Relaxed crystal structures

NiCoMnO4 (Imma), relaxed in r2SCAN+U:
{"group": "Imma", "cell": {"a": 5.826, "b": 5.829, "c": 8.417}, "sites": [["Co", "4e", 0, 0.25, 0.8869], ["Ni", "4b", 0, 0, 0.5], ["Mn", "4c", 0.25, 0.25, 0.25], ["O", "8h", 0, 0.4703, 0.2515], ["O", "8i", 0.2359, 0.25, 0.4737]]}
